Relaxed surfaces of Nb6I13F (Aea2)

Miller indices refer to the conventional cell with roughly a = 12.3 Å, b = 14.6 Å, c = 15.2 Å. A slab's termination, or an adsorbate's site, needn't be the most stable one. Unless it was free, the lattice is the bulk crystal's, which may come from another functional.

A (010) slab (4 F, 52 I and 24 Nb atoms), relaxed in r2SCAN+rVV10:
80
Lattice="12.1559 0 0 0 15.346 0 0 0 28.8405" pbc="T T F"
I 0.349 1.867 7.366
I 6.032 5.77 7.406
I 5.729 9.54 7.366
I 0.046 13.443 7.406
I 3.567 3.495 8.829
I 2.754 7.386 8.778
I 2.511 11.168 8.829
I 3.324 15.059 8.778
Nb 11.246 0.09 9.178
Nb 6.988 7.763 9.178
I 9.186 2.011 9.25
I 9.173 5.948 9.315
I 9.048 9.684 9.25
I 9.061 13.621 9.315
Nb 1.459 1.501 9.925
Nb 4.619 9.174 9.925
Nb 4.906 6.014 9.966
Nb 1.172 13.687 9.966
I 0.185 3.901 10.665
F 6.262 4.637 10.74
I 5.892 11.574 10.665
F 11.972 12.31 10.74
Nb 10.85 1.665 11.482
Nb 7.447 6.169 11.49
Nb 7.384 9.338 11.482
Nb 10.787 13.842 11.49
I 3.137 1.684 12.153
I 3.271 5.611 12.17
I 2.941 9.357 12.153
I 2.807 13.284 12.17
Nb 0.888 0.016 12.254
Nb 5.19 7.689 12.254
I 8.802 0.114 12.667
I 9.057 3.873 12.673
I 9.432 7.787 12.667
I 9.177 11.546 12.673
I 12.029 1.972 14.009
I 6.205 9.645 14.009
I 6.366 5.878 14.072
I 11.868 13.551 14.072
I 5.951 1.972 14.832
I 0.288 5.878 14.768
I 0.127 9.645 14.832
I 5.79 13.551 14.768
I 2.724 0.114 16.174
I 2.979 3.873 16.167
I 3.354 7.787 16.174
I 3.099 11.546 16.167
Nb 6.966 0.016 16.586
Nb 11.268 7.689 16.586
I 9.215 1.684 16.688
I 9.349 5.611 16.671
I 9.019 9.357 16.688
I 8.885 13.284 16.671
Nb 4.772 1.665 17.358
Nb 1.369 6.169 17.35
Nb 1.306 9.338 17.358
Nb 4.709 13.842 17.35
F 0.184 4.637 18.101
F 5.894 12.31 18.101
I 6.263 3.901 18.175
I 11.97 11.574 18.175
Nb 7.537 1.501 18.915
Nb 10.984 6.014 18.875
Nb 10.697 9.174 18.915
Nb 7.25 13.687 18.875
I 3.095 5.948 19.526
I 2.983 13.621 19.526
I 3.108 2.011 19.59
I 2.97 9.684 19.59
Nb 5.168 0.09 19.663
Nb 0.91 7.763 19.663
I 9.645 3.495 20.012
I 8.588 11.168 20.012
I 8.832 7.386 20.062
I 9.402 15.059 20.062
I 12.11 5.77 21.435
I 6.124 13.443 21.435
I 6.427 1.867 21.474
I 11.807 9.54 21.474

A (031) slab (6 F, 78 I and 36 Nb atoms), relaxed in r2SCAN+rVV10 with the first 86 atoms held:
120
Lattice="12.1559 0 0 0 24.1822 0 0 0 34.0224" pbc="T T F"
Nb 6.998 7.817 12.038
I 0.136 13.845 12.092
I 0 3.721 12.327
Nb 4.812 6.03 12.259
Nb 10.787 1.264 12.371
F 6.078 4.403 12.546
Nb 0.92 23.758 12.6
I 9.14 9.506 12.705
I 2.79 11.437 12.745
I 3.062 1.337 13.044
I 8.833 23.506 12.988
Nb 4.709 9.055 13.209
I 0.197 17.439 13.25
Nb 7.344 5.557 13.729
I 12.02 21.382 13.721
I 9.18 13.234 13.919
I 3.322 15.143 13.926
I 8.868 2.929 14.137
I 3.102 5.073 14.232
Nb 11.236 15.121 14.389
I 5.942 21.149 14.443
Nb 1.266 13.334 14.61
Nb 7.447 8.568 14.722
I 6.078 11.025 14.678
I 11.959 0.794 14.877
F 0 11.707 14.897
Nb 5.158 6.88 14.951
I 9.094 16.81 15.056
I 3.288 18.741 15.097
I 9.4 6.627 15.339
I 3.016 8.641 15.395
I 5.881 0.561 15.602
Nb 1.369 16.359 15.56
I 6.214 4.503 16.072
Nb 10.89 12.86 16.08
I 9.054 20.538 16.27
I 2.755 22.447 16.277
I 9.366 10.233 16.488
I 2.976 12.377 16.583
Nb 6.998 22.425 16.74
I 0.136 4.271 16.795
I 0 18.329 17.029
Nb 4.812 20.638 16.961
Nb 10.787 15.872 17.073
I 6.275 8.098 17.228
F 6.078 19.011 17.248
Nb 0.92 14.184 17.302
I 2.79 1.863 17.448
I 9.14 24.114 17.407
I 8.833 13.931 17.69
I 3.062 15.944 17.746
Nb 4.709 23.663 17.911
I 0.197 7.865 17.953
I 12.02 11.807 18.423
Nb 7.344 20.164 18.431
I 9.18 3.66 18.622
I 3.322 5.569 18.629
I 8.868 17.536 18.839
I 3.102 19.681 18.934
Nb 11.236 5.547 19.091
I 5.942 11.575 19.146
Nb 1.266 3.759 19.312
I 6.078 1.451 19.38
Nb 7.447 23.176 19.424
F 0 2.132 19.6
I 11.959 15.402 19.579
Nb 5.158 21.487 19.653
I 9.094 7.236 19.758
I 3.288 9.167 19.799
I 9.4 21.235 20.042
I 3.016 23.248 20.097
Nb 1.369 6.785 20.262
I 5.881 15.169 20.304
Nb 10.89 3.286 20.782
I 6.214 19.111 20.774
I 9.054 10.964 20.973
I 2.755 12.872 20.98
I 9.366 0.658 21.19
I 2.976 2.802 21.285
Nb 6.998 12.851 21.442
I 0 8.755 21.731
Nb 4.812 11.063 21.663
Nb 10.787 6.298 21.776
I 6.275 22.706 21.93
Nb 0.92 4.609 22.005
F 6.078 9.436 21.951
I 0.159 23.391 7.405
I 2.722 20.864 8.37
I 0.216 2.813 8.529
I 3.307 0.506 9.234
I 9.172 22.777 9.225
Nb 11.235 0.491 9.676
I 5.945 6.548 9.743
Nb 1.287 22.827 9.89
F 12.141 21.25 10.227
I 9.08 2.174 10.34
I 3.342 4.104 10.406
Nb 1.377 1.752 10.855
I 5.872 10.145 10.891
Nb 10.866 22.37 11.387
I 9.067 5.934 11.576
I 2.762 7.835 11.574
I 9.362 19.882 11.627
I 2.98 21.944 11.91
I 9.139 14.599 22.208
I 8.838 4.359 22.395
I 3.082 6.357 22.452
Nb 4.777 14.001 22.592
I 12.017 2.236 23.132
Nb 7.346 10.568 23.137
I 8.824 7.974 23.527
I 3.071 10.111 23.638
Nb 7.353 13.536 24.083
I 6.059 16.08 24.057
I 11.948 5.835 24.301
Nb 5.159 11.917 24.333
I 2.98 13.774 24.739
I 9.383 11.725 24.784
I 6.205 9.537 25.498
I 6.298 13.185 26.662

A (120) slab (4 F, 52 I and 24 Nb atoms), relaxed in r2SCAN+rVV10 with the first 41 atoms held:
80
Lattice="15.346 0 0 7.673 14.2363 0 0 0 30.4884" pbc="T T F"
Nb 6.089 4.435 11.962
Nb 9.26 4.511 12.035
Nb 22.972 14.225 11.976
Nb 7.626 6.772 12.526
I 1.894 1.813 12.934
I 21.114 12.338 12.926
I 5.814 1.84 12.967
I 9.567 1.921 13
I 13.487 1.879 12.991
I 9.545 12.389 12.959
I 3.764 5.19 13.354
F 10.721 5.19 13.354
I 5.814 8.54 13.741
I 9.567 8.459 13.708
I 13.487 8.5 13.717
I 17.218 12.226 13.749
I 17.24 8.567 13.774
I 13.441 12.278 13.782
Nb 7.626 3.608 14.182
Nb 6.089 5.945 14.745
Nb 9.26 5.869 14.672
Nb 15.299 10.391 14.732
I 5.768 3.628 16.295
I 9.545 3.575 16.264
I 7.747 13.761 16.263
I 19.31 13.785 16.291
I 11.637 6.549 16.485
I 15.42 6.513 16.476
Nb 13.762 8.797 16.484
Nb 16.933 8.896 16.518
I 11.437 10.38 16.517
F 18.394 10.38 16.517
Nb 16.933 11.863 16.517
I 7.747 0.009 16.558
Nb 13.762 11.962 16.551
I 11.637 14.21 16.55
I 13.441 2.895 16.74
I 3.964 6.974 16.744
I 1.872 2.948 16.771
I 7.747 6.998 16.771
Nb 15.299 10.368 18.303
I 1.857 1.855 7.413
I 21.078 12.316 7.439
I 9.537 12.405 7.439
I 13.418 1.907 7.452
Nb 15.289 0.016 8.385
I 7.752 3.392 9.937
I 3.975 3.367 9.958
F 3.035 0.023 10.184
Nb 1.581 1.496 10.183
Nb 13.756 1.581 10.226
I 11.655 3.825 10.249
I 15.413 3.861 10.226
I 7.663 10.372 10.182
I 11.591 10.98 10.227
Nb 9.294 12.743 10.192
Nb 21.517 12.735 10.18
I 19.097 14.151 10.196
I 5.762 6.744 10.389
I 9.562 6.801 10.452
Nb 1.581 0.633 18.341
Nb 13.781 0.567 18.302
Nb 15.307 2.937 18.833
I 13.43 8.48 19.264
I 17.22 8.54 19.288
I 9.584 12.249 19.266
I 17.237 12.203 19.262
I 21.177 12.17 19.261
I 13.5 12.272 19.329
F 3.053 1.285 19.62
I 11.455 1.347 19.755
I 17.234 4.591 20.042
I 13.416 4.602 20.156
Nb 7.661 13.897 20.505
Nb 1.648 1.977 20.985
Nb 13.892 1.969 21.01
I 3.988 2.739 22.457
I 9.587 13.907 22.558
I 21.118 13.962 22.651
I 15.394 3.049 23.105

A (111) slab (4 F, 52 I and 24 Nb atoms), relaxed in r2SCAN+rVV10 with the first 27 atoms held:
80
Lattice="10.6668 0 0 0.3721 16.1681 0 0 0 30.2565" pbc="T T F"
I 9.347 3.47 12.18
Nb 8.975 0.681 12.398
Nb 1.401 16.112 12.556
I 2.334 2.441 12.827
I 2.707 6.293 13.139
I 8.227 14.378 13.139
Nb 4.932 8.011 13.257
I 3.201 10.205 13.323
I 1.311 13.571 13.76
I 6.459 5.783 14.02
I 6.633 1.705 14.139
I 6.946 9.678 14.319
I 10.311 0.781 14.852
I 0.39 8.433 15.405
I 4.199 15.697 15.814
I 4.184 3.387 16.247
I 4.217 7.925 16.266
I 9.703 11.676 16.426
I 7.853 15.19 16.918
Nb 5.753 1.196 17.031
I 8.348 6.656 17.3
F 7.34 2.451 17.521
F 2.192 10.535 17.521
Nb 9.57 9.152 17.703
I 1.486 13.985 17.819
Nb 1.678 8.548 17.866
I 1.427 5.738 17.952
I 0.78 15.452 7.39
I 4.26 6.584 7.774
I 4.715 10.401 8.148
I 4.435 15.078 8.171
I 9.709 2.535 8.41
I 7.922 6.124 8.839
Nb 6.096 8.2 9.144
I 8.71 13.687 9.276
F 2.193 1.417 9.526
F 7.699 9.455 9.522
Nb 9.581 0.008 9.69
I 1.524 4.861 9.786
Nb 2.095 15.573 9.838
I 1.813 12.76 9.957
I 1.861 8.647 10.101
I 6.991 0.832 10.416
Nb 3.849 6.716 10.595
Nb 0.607 2.036 10.686
I 5.186 4.262 10.802
Nb 4.403 9.525 10.891
I 5.918 11.855 11.323
Nb 6.594 6.606 11.358
Nb 10.454 14.039 11.446
Nb 7.198 9.396 11.553
I 4.027 15.344 11.841
I 9.722 11.049 11.931
I 9.186 7.466 12.039
I 1.466 1.602 18.177
I 6.977 9.985 18.369
Nb 3.846 15.849 18.605
Nb 0.597 11.186 18.703
I 5.154 13.389 18.828
Nb 4.018 2.49 18.906
I 5.533 4.82 19.348
Nb 6.596 15.719 19.36
Nb 6.817 2.353 19.528
Nb 10.059 7.015 19.47
I 9.329 4.025 19.928
I 3.63 8.341 19.869
I 8.811 0.441 20.04
I 9.325 12.629 20.157
Nb 8.899 9.851 20.39
Nb 0.989 9.091 20.563
I 2.311 11.584 20.86
Nb 4.624 0.958 21.136
I 7.834 7.364 21.142
I 2.729 15.471 21.203
I 2.824 3.098 21.413
I 0.91 6.544 21.793
I 6.591 10.803 22.024
I 6.431 14.911 22.082
I 6.542 2.591 22.367
I 10.237 9.924 22.851
